Relaxed point defects in GaMg2Ge2P5 (C2221)

Each is one defect in a periodic cell, named by the atoms that it adds and removes. Nearby atoms may have rearranged, and its site needn't be the most stable one. Unless it was free, the lattice is the bulk crystal's, which may come from another functional.

Ge in place of one Ga atom (Ga17Ge37Mg36P90, charge +1), relaxed in r2SCAN:
180
Lattice="13.4548 8.462 0 13.4548 -8.462 0 0 0 -17.1311" pbc="T T T"
Ga 6.676 2.812 -17.128
Ge 17.517 2.814 -17.104
Mg 9.432 5.624 -17.104
P 2.708 -1.387 -15.853
P 16.169 -4.186 -15.843
P 18.888 -1.494 -15.753
P 16.146 1.429 -15.842
P 13.473 -6.866 -15.702
P 8.031 -1.516 -15.661
P 13.449 -1.237 -15.702
P 5.426 1.306 -15.745
P 21.495 1.304 -15.682
P 8.032 4.122 -15.661
P 18.88 4.128 -15.746
P 13.462 4.398 -15.71
P 10.75 -4.212 -15.556
P 24.236 -1.388 -15.563
P 10.757 1.436 -15.557
Ge 12.088 -5.642 -14.279
Mg 17.501 -5.646 -14.274
Ge 9.386 -2.821 -14.277
Mg 14.762 -2.821 -14.272
Ga 20.268 -2.831 -14.264
Mg 1.325 -0.003 -14.276
Ga 6.781 -0.001 -14.276
Ge 12.079 -0.001 -14.272
Mg 17.485 0.016 -14.254
Ge 22.855 -0.033 -14.281
Ge 9.392 2.815 -14.272
Mg 14.766 2.821 -14.264
Ga 20.209 2.833 -14.263
Ge 12.1 5.631 -14.272
Mg 17.498 5.647 -14.266
P 10.755 -1.442 -12.994
P 24.193 1.385 -13.015
P 10.76 4.204 -12.996
P 8.031 -4.132 -12.895
P 21.488 -1.305 -12.89
P 8.03 1.515 -12.893
P 13.453 -4.411 -12.845
P 18.88 -4.121 -12.816
P 5.431 -1.306 -12.804
P 13.452 1.232 -12.846
P 18.882 1.512 -12.8
P 13.459 6.878 -12.849
P 16.156 -1.446 -12.703
P 2.704 1.381 -12.7
P 16.155 4.204 -12.699
Mg 9.411 -5.641 -11.418
Ge 14.83 -5.644 -11.421
Ga 6.675 -2.821 -11.417
Mg 12.139 -2.822 -11.417
Ge 17.528 -2.822 -11.418
Ge 4.073 -0.001 -11.417
Mg 9.412 0 -11.419
Ge 14.828 -0.001 -11.423
Ga 20.131 0.001 -11.413
Mg 25.584 0 -11.429
Ga 6.679 2.821 -11.42
Mg 12.142 2.822 -11.415
Ge 17.522 2.825 -11.414
Mg 9.42 5.638 -11.414
Ge 14.83 5.645 -11.417
P 16.157 -4.203 -10.141
P 2.7 -1.38 -10.136
P 16.156 1.435 -10.141
P 13.448 -6.878 -10.002
P 8.035 -1.517 -9.95
P 18.883 -1.514 -10.037
P 13.46 -1.236 -9.995
P 5.428 1.308 -10.036
P 21.488 1.306 -9.952
P 8.031 4.129 -9.951
P 18.883 4.126 -10.035
P 13.458 4.411 -9.991
P 10.756 -4.206 -9.846
P 24.213 -1.381 -9.845
P 10.759 1.436 -9.846
Ge 12.082 -5.644 -8.567
Mg 17.501 -5.642 -8.566
Ge 9.389 -2.821 -8.564
Mg 14.773 -2.821 -8.565
Ga 20.238 -2.819 -8.566
Mg 1.308 0 -8.566
Ga 6.784 0 -8.566
Ge 12.086 -0.001 -8.566
Mg 17.502 0 -8.566
Ge 22.842 0 -8.566
Ge 9.389 2.821 -8.568
Mg 14.773 2.821 -8.566
Ga 20.238 2.821 -8.566
Ge 12.083 5.642 -8.563
Mg 17.501 5.642 -8.566
P 10.759 -1.437 -7.285
P 24.212 1.378 -7.286
P 10.756 4.204 -7.286
P 8.031 -4.129 -7.18
P 21.488 -1.306 -7.18
P 8.034 1.518 -7.18
P 13.458 -4.411 -7.141
P 18.885 -4.126 -7.098
P 5.429 -1.31 -7.096
P 13.46 1.235 -7.137
P 18.885 1.513 -7.095
P 13.449 6.878 -7.129
P 16.158 -1.436 -6.99
P 2.701 1.38 -6.996
P 16.157 4.203 -6.99
Mg 9.421 -5.638 -5.718
Ge 14.83 -5.645 -5.716
Ga 6.679 -2.822 -5.709
Mg 12.142 -2.823 -5.717
Ge 17.523 -2.826 -5.718
Ge 4.073 -0.001 -5.716
Mg 9.412 0 -5.713
Ge 14.829 0 -5.709
Ga 20.132 -0.002 -5.717
Mg 25.585 -0.001 -5.702
Ga 6.674 2.82 -5.713
Mg 12.139 2.82 -5.715
Ge 17.528 2.819 -5.714
Mg 9.411 5.641 -5.714
Ge 14.831 5.643 -5.711
P 16.155 -4.204 -4.432
P 2.703 -1.381 -4.431
P 16.156 1.446 -4.429
P 13.459 -6.877 -4.283
P 18.882 -1.514 -4.331
P 13.453 -1.234 -4.286
P 5.429 1.305 -4.328
P 18.879 4.118 -4.315
P 13.453 4.409 -4.286
P 8.03 -1.514 -4.238
P 21.489 1.306 -4.241
P 8.032 4.132 -4.236
P 10.76 -4.205 -4.134
P 24.195 -1.387 -4.116
P 10.756 1.44 -4.136
Ge 12.1 -5.631 -2.859
Mg 17.499 -5.646 -2.866
Ge 9.391 -2.815 -2.86
Mg 14.766 -2.821 -2.866
Ga 20.211 -2.834 -2.867
Mg 1.325 0.003 -2.855
Ga 6.781 0.002 -2.856
Ge 12.08 -0.001 -2.859
Mg 17.485 -0.017 -2.877
Ge 22.855 0.033 -2.851
Ge 9.386 2.82 -2.854
Mg 14.763 2.82 -2.859
Ga 20.267 2.83 -2.867
Ge 12.089 5.64 -2.852
Mg 17.501 5.645 -2.858
P 10.756 -1.437 -1.574
P 24.236 1.388 -1.569
P 10.75 4.211 -1.574
P 8.03 -4.122 -1.47
P 21.495 -1.303 -1.45
P 8.03 1.516 -1.47
P 13.463 -4.398 -1.421
P 18.882 -4.13 -1.385
P 5.428 -1.308 -1.388
P 13.449 1.236 -1.429
P 18.889 1.492 -1.378
P 13.472 6.866 -1.43
P 16.146 -1.43 -1.288
P 2.708 1.387 -1.278
P 16.17 4.186 -1.287
Mg 9.432 -5.624 -0.029
Ge 14.842 -5.631 -0.002
Ga 6.675 -2.813 -0.001
Mg 12.132 -2.822 0.001
Ge 17.518 -2.816 -0.027
Ge 4.075 -0.001 -0.001
Mg 9.411 0 -0.001
Ge 14.813 0 0
Ge 20.143 -0.001 0.001
Mg 25.626 0 0
Mg 12.133 2.821 -0.001
Ge 14.842 5.631 0.001

Mg in place of one Ga atom (Ga17Ge36Mg37P90, charge -1), relaxed in r2SCAN:
180
Lattice="13.4548 8.462 0 13.4548 -8.462 0 0 0 -17.1311" pbc="T T T"
Mg 9.394 -5.651 -17.106
Ge 17.516 -2.862 -17.095
Mg 12.152 -2.819 -17.129
P 16.118 -4.247 -15.859
P 16.176 1.457 -15.865
P 2.686 -1.368 -15.842
P 13.422 -6.896 -15.708
P 18.815 -1.615 -15.664
P 8.031 -1.508 -15.663
P 13.471 -1.229 -15.707
P 5.422 1.305 -15.747
P 8.029 4.128 -15.659
P 18.884 4.134 -15.745
P 13.443 4.425 -15.699
P 10.77 -4.193 -15.553
P 10.764 1.44 -15.557
P 21.507 1.352 -15.582
P 24.176 -1.374 -15.539
Ge 12.079 -5.644 -14.267
Mg 17.496 -5.64 -14.274
Ge 9.39 -2.813 -14.278
Mg 14.787 -2.82 -14.281
Mg 1.301 0.008 -14.271
Ga 6.776 0.001 -14.277
Ge 12.092 0 -14.28
Mg 17.503 -0.007 -14.28
Ge 9.381 2.821 -14.283
Mg 14.778 2.825 -14.294
Ga 20.264 2.839 -14.259
Mg 17.498 5.641 -14.286
Ge 12.059 5.652 -14.275
Ga 20.204 -2.852 -14.25
Ge 22.836 0.04 -14.238
P 10.762 -1.431 -12.996
P 24.248 1.38 -12.951
P 10.751 4.198 -12.992
P 13.462 -4.402 -12.852
P 8.034 -4.099 -12.872
P 21.474 -1.312 -12.882
P 13.465 1.238 -12.853
P 8.026 1.513 -12.891
P 18.88 -4.16 -12.767
P 5.422 -1.307 -12.805
P 18.881 1.524 -12.804
P 13.451 6.872 -12.847
P 16.151 -1.43 -12.691
P 2.694 1.383 -12.697
P 16.156 4.201 -12.704
Mg 9.411 -5.639 -11.421
Ge 14.825 -5.636 -11.419
Ga 6.675 -2.811 -11.414
Mg 12.141 -2.821 -11.427
Ge 17.523 -2.822 -11.414
Ge 4.067 -0.002 -11.422
Mg 9.409 0.001 -11.427
Ge 14.824 0 -11.413
Ga 20.126 0 -11.423
Mg 25.619 -0.006 -11.397
Ga 6.671 2.805 -11.403
Mg 12.137 2.815 -11.429
Ge 17.526 2.819 -11.418
Mg 9.402 5.641 -11.424
Ge 14.824 5.635 -11.427
P 16.146 -4.2 -10.135
P 2.695 -1.386 -10.146
P 16.147 1.445 -10.134
P 13.467 -6.868 -9.978
P 18.876 -1.512 -10.03
P 13.443 -1.231 -9.992
P 5.419 1.299 -10.026
P 18.878 4.134 -10.031
P 13.448 4.402 -10
P 8.029 -1.505 -9.948
P 21.482 1.309 -9.948
P 8.031 4.121 -9.948
P 10.758 -4.199 -9.848
P 24.209 -1.388 -9.846
P 10.751 1.438 -9.849
Ge 12.08 -5.637 -8.562
Mg 17.492 -5.641 -8.566
Ge 9.384 -2.819 -8.569
Mg 14.759 -2.819 -8.566
Ga 20.233 -2.822 -8.568
Mg 1.327 0.001 -8.565
Ga 6.779 0.001 -8.566
Ge 12.071 0 -8.565
Mg 17.491 0.001 -8.566
Ge 22.839 0.001 -8.566
Ge 9.384 2.819 -8.564
Mg 14.759 2.821 -8.565
Ga 20.233 2.824 -8.564
Ge 12.08 5.636 -8.568
Mg 17.492 5.642 -8.566
P 10.75 -1.438 -7.282
P 24.208 1.388 -7.285
P 10.757 4.199 -7.284
P 8.03 -4.119 -7.183
P 21.481 -1.306 -7.183
P 8.027 1.507 -7.184
P 13.467 6.869 -7.154
P 13.447 -4.401 -7.132
P 18.879 -4.133 -7.101
P 5.42 -1.297 -7.107
P 13.442 1.234 -7.14
P 18.878 1.513 -7.102
P 16.147 -1.443 -6.997
P 2.695 1.388 -6.985
P 16.147 4.202 -6.996
Mg 9.402 -5.639 -5.708
Ge 14.824 -5.632 -5.704
Ga 6.669 -2.803 -5.729
Mg 12.137 -2.814 -5.702
Ge 17.526 -2.818 -5.714
Ge 4.066 0.002 -5.711
Mg 9.409 0.002 -5.705
Ge 14.823 0.003 -5.72
Ga 20.125 0.001 -5.707
Mg 25.619 0.007 -5.735
Ga 6.675 2.812 -5.717
Mg 12.14 2.822 -5.705
Ge 17.524 2.823 -5.718
Mg 9.411 5.641 -5.712
Ge 14.825 5.638 -5.712
P 16.156 -4.199 -4.427
P 2.694 -1.381 -4.433
P 16.151 1.432 -4.441
P 18.881 4.16 -4.364
P 13.452 -6.871 -4.285
P 18.881 -1.524 -4.327
P 13.465 -1.236 -4.279
P 5.42 1.307 -4.327
P 21.475 1.314 -4.251
P 8.035 4.101 -4.261
P 13.461 4.404 -4.28
P 8.027 -1.512 -4.242
P 24.248 -1.378 -4.181
P 10.751 -4.197 -4.14
P 10.762 1.433 -4.134
Ge 12.06 -5.651 -2.856
Ga 20.264 -2.839 -2.873
Mg 1.301 -0.005 -2.858
Ga 6.777 0.001 -2.856
Ge 12.092 0.001 -2.851
Mg 17.503 0.009 -2.853
Ge 22.835 -0.038 -2.894
Ge 9.389 2.816 -2.853
Mg 14.787 2.822 -2.85
Ga 20.205 2.853 -2.882
Ge 12.078 5.646 -2.865
Mg 17.497 5.642 -2.858
Mg 17.498 -5.639 -2.846
Ge 9.381 -2.82 -2.85
Mg 14.778 -2.822 -2.838
P 10.763 -1.44 -1.574
P 21.506 -1.351 -1.551
P 24.175 1.376 -1.593
P 10.77 4.195 -1.578
P 8.028 -4.126 -1.473
P 8.03 1.51 -1.469
P 18.816 1.616 -1.468
P 13.443 -4.423 -1.433
P 18.884 -4.132 -1.386
P 5.424 -1.304 -1.386
P 13.471 1.232 -1.425
P 13.422 6.898 -1.424
P 16.176 -1.453 -1.266
P 2.688 1.37 -1.288
P 16.118 4.25 -1.273
Ge 14.801 -5.671 -0.003
Ga 6.674 -2.823 0.002
Ge 4.063 -0.001 -0.001
Mg 9.417 0.001 0
Ge 14.855 0.002 0
Mg 20.073 0.001 -0.001
Mg 25.538 0.001 -0.001
Ga 6.674 2.824 -0.001
Mg 12.152 2.821 -0.003
Ge 17.517 2.864 -0.038
Mg 9.394 5.653 -0.027
Ge 14.8 5.673 0.001

Ga in place of one Ge atom (Ga19Ge35Mg36P90, charge -1), relaxed in r2SCAN:
180
Lattice="13.4548 8.462 0 13.4548 -8.462 0 0 0 -17.1311" pbc="T T T"
Ga 6.69 -2.815 -17.127
Mg 12.148 -2.798 -17.103
Ge 17.525 2.824 -17.104
P 16.163 -4.205 -15.851
P 2.7 -1.383 -15.852
P 16.174 1.459 -15.849
P 13.454 -6.873 -15.707
P 8.045 -1.503 -15.665
P 18.873 -1.524 -15.749
P 13.449 -1.231 -15.686
P 5.432 1.305 -15.746
P 21.478 1.303 -15.665
P 8.036 4.121 -15.656
P 18.9 4.142 -15.749
P 13.452 4.394 -15.708
P 10.744 -4.211 -15.557
P 24.21 -1.385 -15.557
P 10.774 1.436 -15.546
Ge 12.08 -5.639 -14.279
Mg 17.5 -5.64 -14.281
Ge 9.386 -2.82 -14.271
Mg 14.753 -2.81 -14.295
Ga 20.229 -2.821 -14.284
Mg 1.313 -0.001 -14.281
Ga 6.786 -0.002 -14.278
Ge 12.09 -0.034 -14.273
Mg 17.491 0.021 -14.299
Ge 22.837 0 -14.281
Ge 9.396 2.811 -14.28
Mg 14.79 2.8 -14.289
Ga 20.234 2.823 -14.277
Ge 12.086 5.632 -14.282
Mg 17.5 5.634 -14.28
P 10.734 -1.436 -12.975
P 24.211 1.38 -12.998
P 10.756 4.205 -12.993
P 8.028 -4.127 -12.889
P 21.483 -1.309 -12.894
P 8.027 1.518 -12.891
P 13.457 -4.407 -12.849
P 18.88 -4.126 -12.803
P 5.427 -1.309 -12.808
P 13.45 1.232 -12.845
P 18.887 1.509 -12.802
P 13.456 6.872 -12.85
P 16.156 -1.438 -12.711
P 2.699 1.38 -12.704
P 16.15 4.201 -12.7
Mg 9.411 -5.642 -11.426
Ge 14.824 -5.643 -11.424
Ga 6.674 -2.822 -11.419
Mg 12.136 -2.818 -11.426
Ge 17.52 -2.815 -11.425
Ge 4.07 -0.002 -11.423
Mg 9.399 0.003 -11.417
Ge 14.827 0 -11.43
Ga 20.134 0.001 -11.422
Mg 25.595 -0.002 -11.426
Ga 6.675 2.823 -11.422
Mg 12.142 2.818 -11.425
Ge 17.524 2.816 -11.423
Mg 9.41 5.641 -11.426
Ge 14.83 5.64 -11.42
P 16.153 -4.205 -10.141
P 2.699 -1.38 -10.137
P 16.154 1.436 -10.139
P 13.454 -6.879 -9.993
P 18.883 -1.514 -10.036
P 13.456 -1.235 -9.994
P 5.423 1.307 -10.038
P 18.879 4.125 -10.035
P 13.455 4.407 -9.993
P 8.025 -1.514 -9.946
P 21.49 1.305 -9.95
P 8.033 4.127 -9.95
P 10.758 -4.206 -9.849
P 24.213 -1.384 -9.849
P 10.756 1.438 -9.847
Ge 12.081 -5.643 -8.565
Mg 17.499 -5.64 -8.566
Ge 9.387 -2.821 -8.568
Mg 14.772 -2.819 -8.565
Ga 20.236 -2.819 -8.566
Mg 1.315 -0.001 -8.565
Ga 6.774 0 -8.566
Ge 12.083 -0.001 -8.565
Mg 17.5 0 -8.566
Ge 22.845 -0.001 -8.566
Ge 9.387 2.819 -8.564
Mg 14.772 2.819 -8.566
Ga 20.237 2.82 -8.566
Ge 12.081 5.64 -8.565
Mg 17.499 5.64 -8.565
P 10.755 -1.44 -7.284
P 24.213 1.381 -7.282
P 10.757 4.203 -7.282
P 8.032 -4.127 -7.181
P 21.49 -1.304 -7.181
P 8.024 1.514 -7.186
P 13.455 -4.409 -7.139
P 18.881 -4.127 -7.097
P 5.425 -1.309 -7.094
P 13.457 1.234 -7.138
P 18.885 1.513 -7.096
P 13.454 6.878 -7.138
P 16.154 -1.436 -6.992
P 2.7 1.379 -6.994
P 16.154 4.203 -6.99
Mg 9.411 -5.642 -5.707
Ge 14.831 -5.642 -5.711
Ga 6.674 -2.824 -5.707
Mg 12.143 -2.819 -5.707
Ge 17.524 -2.818 -5.71
Ge 4.07 -0.001 -5.709
Mg 9.4 -0.003 -5.715
Ge 14.827 0 -5.702
Ga 20.133 -0.002 -5.708
Mg 25.595 0 -5.705
Ga 6.674 2.821 -5.711
Mg 12.137 2.816 -5.706
Ge 17.521 2.812 -5.708
Mg 9.411 5.642 -5.707
Ge 14.825 5.641 -5.708
P 16.149 -4.202 -4.431
P 2.699 -1.382 -4.428
P 16.156 1.437 -4.42
P 13.457 -6.874 -4.281
P 18.887 -1.513 -4.331
P 13.45 -1.233 -4.286
P 5.425 1.307 -4.325
P 18.879 4.124 -4.329
P 13.458 4.405 -4.283
P 8.027 -1.517 -4.241
P 21.484 1.309 -4.238
P 10.735 1.434 -4.155
P 8.028 4.127 -4.243
P 10.757 -4.206 -4.138
P 24.212 -1.383 -4.134
Mg 17.5 -5.636 -2.852
Ge 9.396 -2.812 -2.853
Ga 20.233 -2.825 -2.854
Ga 6.786 0.003 -2.854
Ge 12.09 0.033 -2.858
Ge 22.837 -0.002 -2.852
Ge 9.386 2.819 -2.861
Ge 12.081 5.636 -2.852
Mg 17.501 5.639 -2.85
Ge 12.086 -5.635 -2.849
Mg 14.79 -2.801 -2.842
Mg 1.314 -0.001 -2.849
Mg 17.491 -0.023 -2.833
Mg 14.754 2.809 -2.836
Ga 20.23 2.821 -2.847
P 10.773 -1.437 -1.586
P 24.21 1.383 -1.575
P 10.744 4.209 -1.574
P 8.035 -4.121 -1.476
P 21.477 -1.303 -1.468
P 8.046 1.503 -1.467
P 13.451 -4.395 -1.424
P 18.9 -4.146 -1.382
P 5.434 -1.306 -1.386
P 13.449 1.23 -1.445
P 18.874 1.522 -1.383
P 13.454 6.872 -1.425
P 16.173 -1.459 -1.282
P 2.7 1.382 -1.279
P 16.163 4.205 -1.28
Mg 9.402 -5.643 -0.002
Ge 14.829 -5.63 0
Ge 17.524 -2.826 -0.028
Ge 4.074 -0.001 -0.001
Mg 9.447 0 0
Ga 14.839 0 0
Ga 20.11 -0.001 0
Mg 25.594 -0.001 0
Ga 6.69 2.814 -0.003
Mg 12.149 2.797 -0.029
Mg 9.402 5.643 0
Ge 14.829 5.631 -0.001
